Relaxed structures from a DFT study of these cases:
- MoCl5 adsorbed on a full inhibitor layer of acetic acid (bound by AcOH → C2H3O2* + ½ H2; 6.8 per nm²) on bare Co(0001)
- the reaction MoCl5 → MoCl4* + Cl* at a full inhibitor layer of acetic acid (bound by AcOH → C2H3O2* + ½ H2; 6.8 per nm²) on bare Co(0001)
- the reaction [C2H3O2]* + MoCl5 → Cl* + [C2H3O2]MoCl4* at a full inhibitor layer of acetic acid (bound by AcOH → C2H3O2* + ½ H2; 6.8 per nm²) on bare Co(0001)
- MoCl5 adsorbed on a full inhibitor layer of acetic acid (bound by AcOH → C2H3O2* + ½ H2; 6.8 per nm²), less one molecule per cell, on bare Co(0001)
- the reaction [C2H3O2]* + MoCl5 → Cl* + [C2H3O2]MoCl4* at a full inhibitor layer of acetic acid (bound by AcOH → C2H3O2* + ½ H2; 6.8 per nm²), less one molecule per cell, on bare Co(0001)
- the reaction MoCl5 → MoCl5* (between the inhibitors) at a full inhibitor layer of acetic acid (bound by AcOH → C2H3O2* + ½ H2; 6.8 per nm²), less one molecule per cell, on bare Co(0001)

They can include metastable forms and reference structures, such as a clean host or a free molecule. Learned potentials proposed many of the starting structures, and made any amorphous part.

A slab (C20Cl5Co112H30MoO20, net moment 205.1 μB), relaxed in r2SCAN+rVV10 with the first 56 atoms held:
188
Lattice="13.0347 0 0 -6.5174 11.2884 0 0 0 27.5" pbc="T T F"
Co 3.724 0.537 6
Co 10.242 0.537 6
Co -0.466 1.344 6
Co 6.052 1.344 6
Co 1.862 2.15 6
Co 8.38 2.15 6
Co 4.19 2.957 6
Co 10.707 2.957 6
Co 0 3.763 6
Co 6.517 3.763 6
Co 2.328 4.569 6
Co 8.845 4.569 6
Co -1.862 5.375 6
Co 4.655 5.375 6
Co 0.465 6.182 6
Co 6.983 6.182 6
Co -3.724 6.988 6
Co 2.793 6.988 6
Co -1.397 7.794 6
Co 5.121 7.794 6
Co 0.931 8.601 6
Co 7.448 8.601 6
Co -3.259 9.407 6
Co 3.259 9.407 6
Co -0.931 10.213 6
Co 5.586 10.213 6
Co -5.121 11.02 6
Co 1.397 11.02 6
Co 5.121 0.269 8.001
Co 11.638 0.269 8.001
Co 0.931 1.075 8.001
Co 7.448 1.075 8.001
Co 3.259 1.881 8.001
Co 9.776 1.881 8.001
Co -0.931 2.688 8.001
Co 5.586 2.688 8.001
Co 1.397 3.494 8.001
Co 7.914 3.494 8.001
Co 3.724 4.3 8.001
Co 10.242 4.3 8.001
Co -0.465 5.107 8.001
Co 6.052 5.107 8.001
Co 1.862 5.913 8.001
Co 8.38 5.913 8.001
Co -2.328 6.719 8.001
Co 4.19 6.719 8.001
Co 0 7.526 8.001
Co 6.517 7.526 8.001
Co -4.19 8.332 8.001
Co 2.328 8.332 8.001
Co -1.862 9.138 8.001
Co 4.655 9.138 8.001
Co 0.466 9.945 8.001
Co 6.983 9.945 8.001
Co -3.724 10.751 8.001
Co 2.793 10.751 8.001
Co 8.392 2.157 10.03
Co 6.527 3.772 10.035
Co 2.348 4.57 10.04
Co 0.463 6.195 10.047
Co -3.707 6.991 10.045
Co -3.258 9.413 10.045
Co -0.941 10.226 10.043
Co -5.123 11.035 10.041
Co 3.732 0.544 10.052
Co 10.254 0.532 10.079
Co -0.464 1.341 10.079
Co 6.047 1.355 10.074
Co 1.864 2.153 10.056
Co 4.198 2.977 10.051
Co 10.724 2.964 10.066
Co -0.003 3.764 10.069
Co 8.868 4.577 10.072
Co -1.852 5.376 10.061
Co 4.66 5.39 10.087
Co 6.995 6.215 10.076
Co 2.827 7.022 10.083
Co -1.379 7.812 10.062
Co 5.13 7.796 10.085
Co 0.955 8.596 10.074
Co 7.454 8.604 10.052
Co 3.264 9.409 10.098
Co 5.581 10.221 10.082
Co 1.433 11.028 10.05
Co 1.888 5.927 11.894
Co 0.417 9.959 11.925
Co -3.726 10.721 11.948
Co 7.399 1.035 11.972
Co 0.941 1.109 12.026
Co 3.273 1.92 11.971
Co 9.789 1.894 11.989
Co -0.933 2.655 12.013
Co 5.628 2.753 11.975
Co 7.977 3.444 11.983
Co 1.41 3.521 11.978
Co 3.723 4.307 12.036
Co 10.289 4.341 12.026
Co -0.419 5.118 12.016
Co 6.104 5.089 11.991
Co 8.37 5.843 12.013
Co -2.324 6.744 11.998
Co -0.019 7.524 12.023
Co 6.56 7.581 12.041
Co -4.144 8.295 11.976
Co 4.66 9.135 12.041
Co -1.868 9.186 11.984
Co 6.985 9.918 11.98
Co 5.093 0.347 12.107
Co 11.606 0.27 12.051
Co 4.229 6.7 12.082
Co 2.296 8.311 12.116
Co 2.777 10.743 12.053
O 0.271 11.181 13.61
O 4.059 1.185 13.706
O 8.763 2.532 13.687
O 0.587 4.475 13.714
O 7.261 5.316 13.694
O -3.281 7.43 13.723
Cl -5.059 10.929 13.821
O 11.556 0.163 13.994
O -0.712 2.691 13.98
O 5.715 2.657 13.97
O 10.078 4.303 14.036
O 3.502 4.352 14.002
O 4.275 6.441 14.024
O -0.044 7.353 13.986
O 6.857 7.48 14.034
O 4.759 9.24 13.962
O -2.036 9.265 13.98
O 2.422 10.892 14.048
O 2.043 8.135 14.062
C 4.823 1.929 14.449
C 9.429 3.333 14.471
C 0.015 3.581 14.461
C 7.095 6.346 14.477
C -2.702 8.331 14.466
C 1.264 11.063 14.455
C 3.86 5.405 14.611
C 0.99 7.719 14.619
C 4.901 10.337 14.571
C 4.583 1.868 15.904
C 9.397 3.013 15.923
C 0.266 3.624 15.927
C 7.243 6.081 15.935
C -2.902 8.224 15.936
C 0.938 11.16 15.899
H 9.801 2.005 16.052
H 3.585 2.271 16.097
H 1.34 3.606 16.115
C 3.785 5.422 16.109
H 8.301 5.902 16.138
C 0.945 7.655 16.118
C 4.965 10.291 16.065
H 0.021 10.614 16.126
H 4.571 0.824 16.226
H 7.262 0.918 16.15
H 6.71 5.169 16.204
H -3.966 8.35 16.151
H 8.37 2.998 16.292
H -0.124 4.559 16.336
H -2.61 7.226 16.269
H -0.196 2.777 16.427
H 2.755 5.26 16.427
H 0.776 6.623 16.429
H 4.309 9.508 16.441
H 5.991 10.047 16.354
H 5.333 2.423 16.457
H 9.99 3.724 16.492
H 4.367 4.601 16.529
H 4.14 6.373 16.498
H 6.896 6.926 16.525
H 0.101 8.239 16.489
H -2.349 8.99 16.474
H 1.764 10.803 16.509
H 4.717 11.258 16.498
H 1.871 8.021 16.553
Cl 1.982 0.075 17.364
O 6.844 2.455 18.128
Cl -1.616 10.523 18.654
O 4.781 2.205 18.922
Mo 3.292 1.006 19.012
C 6.121 2.142 19.048
Cl 1.899 2.917 19.048
C 6.591 1.771 20.418
H 7.674 1.829 20.473
H 6.252 0.76 20.647
Cl 2.784 0.323 21.084
H 6.136 2.441 21.15

A slab (C20Co112H30O20, net moment 203 μB), relaxed in r2SCAN+rVV10 with the first 56 atoms held:
182
Lattice="13.0347 0 0 -6.5174 11.2884 0 0 0 25" pbc="T T F"
Co 3.724 0.537 6
Co 10.242 0.537 6
Co -0.466 1.344 6
Co 6.052 1.344 6
Co 1.862 2.15 6
Co 8.38 2.15 6
Co 4.19 2.957 6
Co 10.707 2.957 6
Co 0 3.763 6
Co 6.517 3.763 6
Co 2.328 4.569 6
Co 8.845 4.569 6
Co -1.862 5.375 6
Co 4.655 5.375 6
Co 0.465 6.182 6
Co 6.983 6.182 6
Co -3.724 6.988 6
Co 2.793 6.988 6
Co -1.397 7.794 6
Co 5.121 7.794 6
Co 0.931 8.601 6
Co 7.448 8.601 6
Co -3.259 9.407 6
Co 3.259 9.407 6
Co -0.931 10.213 6
Co 5.586 10.213 6
Co -5.121 11.02 6
Co 1.397 11.02 6
Co 5.121 0.269 8.001
Co 11.638 0.269 8.001
Co 0.931 1.075 8.001
Co 7.448 1.075 8.001
Co 3.259 1.881 8.001
Co 9.776 1.881 8.001
Co -0.931 2.688 8.001
Co 5.586 2.688 8.001
Co 1.397 3.494 8.001
Co 7.914 3.494 8.001
Co 3.724 4.3 8.001
Co 10.242 4.3 8.001
Co -0.465 5.107 8.001
Co 6.052 5.107 8.001
Co 1.862 5.913 8.001
Co 8.38 5.913 8.001
Co -2.328 6.719 8.001
Co 4.19 6.719 8.001
Co 0 7.526 8.001
Co 6.517 7.526 8.001
Co -4.19 8.332 8.001
Co 2.328 8.332 8.001
Co -1.862 9.138 8.001
Co 4.655 9.138 8.001
Co 0.466 9.945 8.001
Co 6.983 9.945 8.001
Co -3.724 10.751 8.001
Co 2.793 10.751 8.001
Co 3.738 0.556 10.029
Co -0.47 1.355 10.035
Co 8.39 2.15 10.036
Co 1.878 2.17 10.035
Co 2.344 4.57 10.042
Co 0.462 6.198 10.049
Co -3.245 9.411 10.05
Co -0.921 10.22 10.041
Co -5.124 11.023 10.026
Co 10.254 0.532 10.062
Co 6.078 1.36 10.09
Co 4.209 2.972 10.067
Co 10.722 2.977 10.065
Co 0.001 3.765 10.079
Co 6.516 3.774 10.05
Co 8.868 4.584 10.065
Co -1.853 5.382 10.067
Co 4.658 5.388 10.096
Co 6.992 6.211 10.088
Co -3.713 6.997 10.054
Co 2.828 7.023 10.086
Co -1.38 7.812 10.069
Co 5.134 7.786 10.078
Co 0.95 8.605 10.089
Co 7.455 8.604 10.069
Co 3.26 9.414 10.083
Co 5.587 10.197 10.069
Co 1.43 11.034 10.1
Co 0.966 1.119 11.9
Co 7.954 3.457 11.937
Co 1.885 5.929 11.891
Co -3.756 10.742 11.914
Co 5.069 0.315 11.98
Co 11.689 0.264 11.985
Co 3.251 1.891 11.998
Co 9.816 1.885 11.97
Co -0.94 2.624 12.009
Co 5.603 2.718 12.024
Co 1.399 3.525 12.015
Co 3.705 4.287 12.023
Co 10.28 4.334 12.034
Co -0.434 5.118 12.02
Co 6.105 5.083 12.02
Co 8.368 5.854 12.021
Co -2.337 6.747 11.99
Co -0.02 7.515 12.03
Co 6.556 7.597 12.041
Co -4.16 8.346 12.004
Co 4.633 9.085 12.008
Co -1.856 9.193 11.992
Co 0.429 9.968 11.986
Co 7.028 10 12.022
Co 7.402 1.04 12.096
Co 4.224 6.672 12.105
Co 2.294 8.324 12.095
Co 2.859 10.768 12.052
O 8.687 2.501 13.617
O 4.022 0.97 13.669
O 0.508 4.356 13.744
O 7.268 5.367 13.717
O -3.257 7.411 13.745
O 6.157 10.856 13.692
O 0.503 11.1 13.715
O 5.624 2.482 14.017
O -0.79 2.565 14.013
O 10.013 4.246 14.037
O 3.481 4.279 13.981
O 0.008 7.304 14.001
O 6.856 7.532 14.025
O 2.065 8.17 14.043
O -2.002 9.243 13.992
O 4.715 9.185 13.98
O 2.697 10.971 14.047
O 4.291 6.355 14.052
C 9.292 3.315 14.447
C 5.444 10.067 14.448
C 4.788 1.673 14.463
C -0.138 3.515 14.486
C 7.126 6.409 14.489
C -2.63 8.281 14.473
C 1.539 10.981 14.504
C 3.896 5.296 14.617
C 1.061 7.658 14.608
C 4.598 1.468 15.919
C 9.072 3.07 15.888
C 7.351 6.197 15.938
C 5.533 10.298 15.917
C -0.084 3.735 15.961
C -2.709 8.109 15.954
C 1.261 10.873 15.952
H 4.315 0.434 16.11
H 9.345 2.042 16.129
H 8.006 3.167 16.137
C 3.95 5.211 16.109
H 8.416 5.995 16.076
C 1.131 7.413 16.087
H 0.384 10.244 16.106
H 5.112 11.283 16.131
H 3.766 2.108 16.231
H -0.535 4.706 16.179
H 1.28 6.343 16.242
H -2.431 7.087 16.212
H 6.579 10.314 16.223
H 0.957 3.772 16.284
H 6.835 5.308 16.309
H -3.742 8.257 16.275
H 7.526 0.566 16.386
H 4.78 4.563 16.416
H 5.483 1.762 16.483
H -0.618 2.951 16.491
H 9.652 3.763 16.493
H 3.038 4.751 16.491
H 4.09 6.196 16.549
H 7.065 7.077 16.509
H 1.962 7.951 16.532
H -2.064 8.825 16.458
H 4.982 9.532 16.457
H 2.124 10.479 16.483
H 0.192 7.688 16.567
O 6.381 3.757 17.574
O 7.121 1.697 18.019
C 6.747 2.844 18.366
C 6.763 3.166 19.856
H 7.767 3.5 20.128
H 6.065 3.968 20.092
H 6.542 2.278 20.446

A slab (C18Cl5Co112H27MoO18, net moment 205 μB), relaxed in r2SCAN+rVV10 with the first 56 atoms held:
181
Lattice="13.0347 0 0 -6.5174 11.2884 0 0 0 27.5" pbc="T T F"
Co 3.724 0.537 6
Co 10.242 0.537 6
Co -0.466 1.344 6
Co 6.052 1.344 6
Co 1.862 2.15 6
Co 8.38 2.15 6
Co 4.19 2.957 6
Co 10.707 2.957 6
Co 0 3.763 6
Co 6.517 3.763 6
Co 2.328 4.569 6
Co 8.845 4.569 6
Co -1.862 5.375 6
Co 4.655 5.375 6
Co 0.465 6.182 6
Co 6.983 6.182 6
Co -3.724 6.988 6
Co 2.793 6.988 6
Co -1.397 7.794 6
Co 5.121 7.794 6
Co 0.931 8.601 6
Co 7.448 8.601 6
Co -3.259 9.407 6
Co 3.259 9.407 6
Co -0.931 10.213 6
Co 5.586 10.213 6
Co -5.121 11.02 6
Co 1.397 11.02 6
Co 5.121 0.269 8.001
Co 11.638 0.269 8.001
Co 0.931 1.075 8.001
Co 7.448 1.075 8.001
Co 3.259 1.881 8.001
Co 9.776 1.881 8.001
Co -0.931 2.688 8.001
Co 5.586 2.688 8.001
Co 1.397 3.494 8.001
Co 7.914 3.494 8.001
Co 3.724 4.3 8.001
Co 10.242 4.3 8.001
Co -0.465 5.107 8.001
Co 6.052 5.107 8.001
Co 1.862 5.913 8.001
Co 8.38 5.913 8.001
Co -2.328 6.719 8.001
Co 4.19 6.719 8.001
Co 0 7.526 8.001
Co 6.517 7.526 8.001
Co -4.19 8.332 8.001
Co 2.328 8.332 8.001
Co -1.862 9.138 8.001
Co 4.655 9.138 8.001
Co 0.466 9.945 8.001
Co 6.983 9.945 8.001
Co -3.724 10.751 8.001
Co 2.793 10.751 8.001
Co -0.471 1.357 10.029
Co 1.874 2.172 10.04
Co 8.394 2.164 10.039
Co -1.839 5.368 10.033
Co -3.714 6.994 10.035
Co 2.811 6.991 10.015
Co 7.447 8.628 10.046
Co -3.229 9.436 10.046
Co 3.28 9.435 10.046
Co 3.737 0.537 10.069
Co 10.242 0.546 10.072
Co 6.039 1.352 10.068
Co 4.216 2.975 10.071
Co 10.72 2.973 10.079
Co 0.015 3.758 10.107
Co 6.53 3.761 10.058
Co 2.343 4.554 10.08
Co 8.861 4.593 10.08
Co 4.655 5.367 10.064
Co 0.47 6.204 10.054
Co 7.01 6.191 10.062
Co -1.361 7.831 10.062
Co 5.126 7.805 10.062
Co 0.927 8.619 10.057
Co -0.916 10.233 10.098
Co 5.596 10.2 10.109
Co -5.118 11.007 10.078
Co 1.41 11.009 10.067
Co 0.957 1.111 11.909
Co 7.437 1.066 11.897
Co 1.907 5.951 11.922
Co -2.306 6.726 11.885
Co -4.187 8.345 11.916
Co 2.324 8.315 11.91
Co 11.65 0.296 11.988
Co 3.277 1.881 11.959
Co 9.765 1.928 12.017
Co -0.948 2.626 12.027
Co 7.947 3.514 11.997
Co 10.292 4.361 12.016
Co -0.422 5.121 12.001
Co 6.094 5.127 11.96
Co 4.218 6.721 11.999
Co 6.517 7.528 11.975
Co -1.905 9.132 12.045
Co 4.589 9.103 12.027
Co -3.735 10.756 12.02
Co 2.795 10.792 12.046
Co 5.123 0.274 12.072
Co 5.631 2.708 12.051
Co 1.415 3.565 12.137
Co 3.723 4.287 12.055
Co 8.405 5.937 12.054
Co 0.004 7.499 12.064
Co 0.486 9.925 12.057
Co 6.954 10.027 12.16
O 2.051 1.786 13.618
O 5.284 6.1 13.622
O 7.577 8.336 13.571
O 8.788 2.639 13.724
O 0.473 4.427 13.722
O 5.939 10.909 13.784
O 5.118 0.479 14.029
O -0.78 2.614 14.039
O 5.876 2.578 14.002
O 10.183 4.353 14.016
O -0.39 7.271 13.974
O -2.086 8.728 13.955
O 4.682 9.085 14.029
O 0.69 9.9 14.005
O -4.057 10.919 14.017
O 2.628 11.007 13.994
O 3.849 4.459 14.072
O 8.299 6.296 14.086
C 2.162 0.765 14.428
C 7.96 7.436 14.439
C 9.419 3.485 14.476
C -0.195 3.618 14.495
C 4.727 5.25 14.453
C 5.264 10.074 14.514
C 5.476 1.54 14.611
C -1.241 8.003 14.563
C 1.646 10.474 14.598
H 6.309 4.95 15.777
C 5.268 5.279 15.835
C 1.878 1.031 15.861
C 9.181 3.374 15.944
C -0.219 3.956 15.936
C 7.98 7.865 15.863
H -4.473 8.787 15.93
H 0.802 1.201 15.956
H -0.536 4.994 16.042
C 5.213 10.353 15.978
H 11.291 0.054 16.117
C 5.411 1.589 16.108
H 8.107 3.402 16.131
Cl 2.225 6.717 16.08
C -1.282 7.976 16.058
C 1.626 10.5 16.089
H 2.368 1.948 16.191
H 5.264 6.306 16.202
H 6.961 8.09 16.182
H 9.543 2.403 16.288
H 0.796 3.904 16.344
H 4.718 2.375 16.418
H -1.773 7.054 16.384
H -1.841 8.827 16.44
H 6.224 10.391 16.384
H 8.707 0.056 16.479
H 2.174 0.19 16.483
H 5.087 0.634 16.515
H 6.39 1.848 16.513
H -0.874 3.29 16.491
H 9.683 4.172 16.485
H 4.696 4.646 16.505
H 8.401 7.092 16.499
H -0.271 7.968 16.464
H 2.083 9.579 16.462
H 4.62 9.606 16.5
H 0.604 10.51 16.461
Cl 2.761 3.907 17.879
Mo 2.203 6.235 18.305
Cl 1.635 8.465 18.836
Cl 0.244 5.517 19.191
Cl 4.171 6.435 19.404

A slab (C18Cl5Co112H27MoO18, net moment 205.2 μB), relaxed in r2SCAN+rVV10 with the first 56 atoms held:
181
Lattice="13.0347 0 0 -6.5174 11.2884 0 0 0 27.5" pbc="T T F"
Co 3.724 0.537 6
Co 10.242 0.537 6
Co -0.466 1.344 6
Co 6.052 1.344 6
Co 1.862 2.15 6
Co 8.38 2.15 6
Co 4.19 2.957 6
Co 10.707 2.957 6
Co 0 3.763 6
Co 6.517 3.763 6
Co 2.328 4.569 6
Co 8.845 4.569 6
Co -1.862 5.375 6
Co 4.655 5.375 6
Co 0.465 6.182 6
Co 6.983 6.182 6
Co -3.724 6.988 6
Co 2.793 6.988 6
Co -1.397 7.794 6
Co 5.121 7.794 6
Co 0.931 8.601 6
Co 7.448 8.601 6
Co -3.259 9.407 6
Co 3.259 9.407 6
Co -0.931 10.213 6
Co 5.586 10.213 6
Co -5.121 11.02 6
Co 1.397 11.02 6
Co 5.121 0.269 8.001
Co 11.638 0.269 8.001
Co 0.931 1.075 8.001
Co 7.448 1.075 8.001
Co 3.259 1.881 8.001
Co 9.776 1.881 8.001
Co -0.931 2.688 8.001
Co 5.586 2.688 8.001
Co 1.397 3.494 8.001
Co 7.914 3.494 8.001
Co 3.724 4.3 8.001
Co 10.242 4.3 8.001
Co -0.465 5.107 8.001
Co 6.052 5.107 8.001
Co 1.862 5.913 8.001
Co 8.38 5.913 8.001
Co -2.328 6.719 8.001
Co 4.19 6.719 8.001
Co 0 7.526 8.001
Co 6.517 7.526 8.001
Co -4.19 8.332 8.001
Co 2.328 8.332 8.001
Co -1.862 9.138 8.001
Co 4.655 9.138 8.001
Co 0.466 9.945 8.001
Co 6.983 9.945 8.001
Co -3.724 10.751 8.001
Co 2.793 10.751 8.001
Co 3.74 0.548 10.047
Co 10.26 0.526 10.029
Co -0.458 1.352 10.035
Co 1.869 2.174 10.045
Co 8.372 2.178 10.046
Co 4.212 2.984 10.043
Co 10.73 2.979 10.041
Co -3.701 6.985 10.048
Co 2.813 7.001 10.038
Co 7.464 8.622 10.036
Co -3.227 9.432 10.047
Co 6.061 1.373 10.071
Co 0.01 3.756 10.107
Co 6.536 3.774 10.075
Co 2.327 4.559 10.065
Co 8.855 4.576 10.117
Co -1.856 5.363 10.075
Co 4.659 5.375 10.064
Co 0.46 6.198 10.063
Co 7.014 6.181 10.063
Co -1.378 7.821 10.096
Co 5.133 7.804 10.052
Co 0.951 8.599 10.062
Co 3.275 9.421 10.075
Co -0.914 10.214 10.051
Co 5.61 10.193 10.101
Co -5.099 11.006 10.088
Co 1.412 11.041 10.069
Co 0.961 1.09 11.934
Co 3.282 1.895 11.935
Co 9.757 1.873 11.884
Co 1.905 5.962 11.915
Co 6.553 7.55 11.936
Co -4.16 8.359 11.921
Co 5.178 0.248 11.974
Co 11.672 0.267 11.974
Co 7.425 1.064 12.016
Co -0.974 2.613 12.011
Co 5.544 2.74 12.014
Co 3.681 4.328 12.011
Co -0.425 5.101 12.026
Co 6.073 5.152 11.986
Co -2.295 6.7 11.987
Co 4.225 6.749 12.011
Co 2.342 8.341 12.033
Co 4.631 9.096 12.03
Co -1.874 9.18 12.037
Co 0.505 9.91 11.961
Co -3.672 10.789 12.039
Co 2.816 10.803 12.011
Co 7.907 3.488 12.081
Co 1.401 3.558 12.141
Co 10.247 4.288 12.06
Co 8.417 5.956 12.056
Co -0.015 7.467 12.099
Co 6.988 10.022 12.141
O 2.043 1.832 13.597
O 7.608 8.358 13.579
O 6.329 0.513 13.735
O 5.237 6.066 13.677
O -1.166 6.938 13.743
O 1.291 9.047 13.715
O 0.397 4.357 13.752
O 6.046 10.929 13.777
O -0.833 2.519 14.009
O 5.429 2.528 13.995
O 8.125 3.34 14.041
O 10.148 4.289 14.022
O 3.673 4.516 14.011
O -1.846 9.038 14.043
O 2.581 10.85 13.996
O 8.278 6.303 14.102
O 4.752 9.134 14.052
O -3.809 11.043 14.054
C 2.318 0.871 14.44
C 4.598 5.224 14.448
C 5.863 1.467 14.478
C -0.252 3.509 14.496
C 7.896 7.43 14.451
C -1.534 7.923 14.505
C 1.854 9.95 14.467
C 5.345 10.127 14.515
C 9.154 3.796 14.622
H 6.103 4.739 15.8
C 5.082 5.129 15.848
C 2.135 1.179 15.88
C 7.75 7.807 15.884
C 1.613 9.862 15.925
H 11.305 0.164 16.046
C 5.844 1.247 15.952
C -0.263 3.768 15.955
C -1.576 7.657 15.969
C 5.257 10.469 15.966
H 1.068 1.317 16.069
H 2.615 2.127 16.131
C 9.199 3.7 16.119
H -0.656 4.771 16.123
H 6.695 8.002 16.085
H -4.738 8.735 16.065
H 0.55 9.736 16.123
H 5.408 0.271 16.171
Cl 1.985 6.387 16.201
H -2.157 6.75 16.15
H 6.874 1.229 16.315
H 0.757 3.768 16.346
H 5.121 6.123 16.296
H -0.562 7.466 16.332
H 2.091 8.96 16.311
H 9.576 2.71 16.39
H 4.447 4.482 16.447
H 6.258 10.555 16.391
H 2.001 10.733 16.444
H 2.519 0.377 16.506
H 5.294 2.037 16.457
H -0.865 3.033 16.482
H 8.201 3.803 16.54
H 9.874 4.442 16.54
H 8.106 7.015 16.539
H -1.998 8.498 16.513
H 4.673 9.733 16.513
Cl 2.676 3.802 18.176
Mo 1.803 6.039 18.454
Cl 0.897 8.213 18.756
Cl -0.124 5.134 19.235
Cl 3.587 6.55 19.735

A slab (C18Co112H27O18, net moment 202.8 μB), relaxed in r2SCAN+rVV10 with the first 56 atoms held:
175
Lattice="13.0347 0 0 -6.5174 11.2884 0 0 0 25" pbc="T T F"
Co 3.724 0.537 6
Co 10.242 0.537 6
Co -0.466 1.344 6
Co 6.052 1.344 6
Co 1.862 2.15 6
Co 8.38 2.15 6
Co 4.19 2.957 6
Co 10.707 2.957 6
Co 0 3.763 6
Co 6.517 3.763 6
Co 2.328 4.569 6
Co 8.845 4.569 6
Co -1.862 5.375 6
Co 4.655 5.375 6
Co 0.465 6.182 6
Co 6.983 6.182 6
Co -3.724 6.988 6
Co 2.793 6.988 6
Co -1.397 7.794 6
Co 5.121 7.794 6
Co 0.931 8.601 6
Co 7.448 8.601 6
Co -3.259 9.407 6
Co 3.259 9.407 6
Co -0.931 10.213 6
Co 5.586 10.213 6
Co -5.121 11.02 6
Co 1.397 11.02 6
Co 5.121 0.269 8.001
Co 11.638 0.269 8.001
Co 0.931 1.075 8.001
Co 7.448 1.075 8.001
Co 3.259 1.881 8.001
Co 9.776 1.881 8.001
Co -0.931 2.688 8.001
Co 5.586 2.688 8.001
Co 1.397 3.494 8.001
Co 7.914 3.494 8.001
Co 3.724 4.3 8.001
Co 10.242 4.3 8.001
Co -0.465 5.107 8.001
Co 6.052 5.107 8.001
Co 1.862 5.913 8.001
Co 8.38 5.913 8.001
Co -2.328 6.719 8.001
Co 4.19 6.719 8.001
Co 0 7.526 8.001
Co 6.517 7.526 8.001
Co -4.19 8.332 8.001
Co 2.328 8.332 8.001
Co -1.862 9.138 8.001
Co 4.655 9.138 8.001
Co 0.466 9.945 8.001
Co 6.983 9.945 8.001
Co -3.724 10.751 8.001
Co 2.793 10.751 8.001
Co 10.26 0.527 10.038
Co -0.459 1.356 10.041
Co 1.872 2.17 10.038
Co 8.376 2.178 10.049
Co 4.216 2.985 10.047
Co 0.461 6.206 10.048
Co 2.819 7.004 10.033
Co 7.469 8.623 10.034
Co 3.743 0.547 10.051
Co 6.062 1.374 10.074
Co 10.729 2.98 10.054
Co 0.007 3.751 10.095
Co 6.539 3.775 10.087
Co 2.331 4.56 10.054
Co 8.856 4.577 10.12
Co -1.862 5.366 10.062
Co 4.664 5.377 10.068
Co 7.011 6.178 10.064
Co -3.702 6.987 10.052
Co -1.38 7.823 10.096
Co 5.132 7.809 10.051
Co 0.951 8.602 10.051
Co -3.227 9.435 10.052
Co 3.278 9.429 10.086
Co -0.912 10.219 10.054
Co 5.61 10.195 10.105
Co -5.098 11.006 10.089
Co 1.419 11.042 10.071
Co 0.966 1.1 11.931
Co 3.274 1.898 11.932
Co 9.763 1.869 11.894
Co 1.901 5.96 11.896
Co 6.556 7.562 11.916
Co -4.162 8.357 11.93
Co 5.182 0.257 11.984
Co 11.669 0.271 11.979
Co 7.427 1.066 12.003
Co -0.967 2.621 12.033
Co 5.54 2.744 12.026
Co 3.681 4.327 12.004
Co -0.424 5.093 11.976
Co 6.059 5.155 12.003
Co -2.29 6.701 11.981
Co 4.234 6.742 12.008
Co 2.341 8.333 12.011
Co 4.635 9.095 12.043
Co -1.872 9.183 12.036
Co 0.507 9.903 11.952
Co -3.673 10.792 12.044
Co 2.809 10.797 12.045
Co 7.914 3.483 12.08
Co 1.395 3.563 12.101
Co 10.254 4.291 12.059
Co 8.409 5.955 12.054
Co -0.021 7.465 12.089
Co 6.985 10.028 12.136
O 2.054 1.838 13.634
O 7.626 8.358 13.605
O 0.468 4.42 13.745
O 1.264 8.979 13.733
O 6.326 0.527 13.76
O 5.212 6.02 13.769
O -1.141 6.944 13.779
O 6.075 10.935 13.801
O 5.45 2.558 14.041
O 10.16 4.303 14.037
O 3.579 4.518 14.028
O -0.777 2.596 14.07
O 8.143 3.331 14.056
O 8.266 6.288 14.122
O -1.841 9.047 14.063
O 4.778 9.139 14.094
O 2.553 10.775 14.077
O -3.803 11.042 14.089
C 2.346 0.88 14.457
C 5.927 1.505 14.498
C -0.172 3.591 14.503
C 4.465 5.257 14.493
C 7.867 7.412 14.459
C -1.532 7.929 14.512
C 1.851 9.839 14.499
C 5.373 10.141 14.535
C 9.169 3.798 14.626
C 2.216 1.213 15.91
C 7.633 7.758 15.895
H 11.303 0.196 16.042
C 6.05 1.313 15.978
C -0.155 3.918 15.962
C 4.724 5.296 15.968
C -1.633 7.65 15.982
H 6.564 7.934 16.028
C 1.645 9.638 15.969
C 5.282 10.512 15.984
H 1.163 1.407 16.124
H 2.768 2.134 16.112
C 9.22 3.698 16.128
H -0.718 4.844 16.09
H 5.763 5.003 16.136
H -2.346 6.833 16.124
H -4.878 8.687 16.129
H 7.106 1.178 16.22
H 2.024 8.651 16.243
H 0.575 9.651 16.18
H 5.522 0.401 16.267
H 0.87 4.106 16.285
H 4.605 6.318 16.332
H 9.664 2.734 16.392
H -0.665 7.309 16.355
H 6.284 10.627 16.401
H 2.581 0.398 16.531
H 5.652 2.171 16.516
H 8.216 3.74 16.547
H 9.845 4.485 16.546
H 4.054 4.625 16.5
H 7.959 6.952 16.549
H -1.961 8.533 16.526
H 4.718 9.772 16.547
H 2.152 10.407 16.547
H -0.612 3.126 16.552
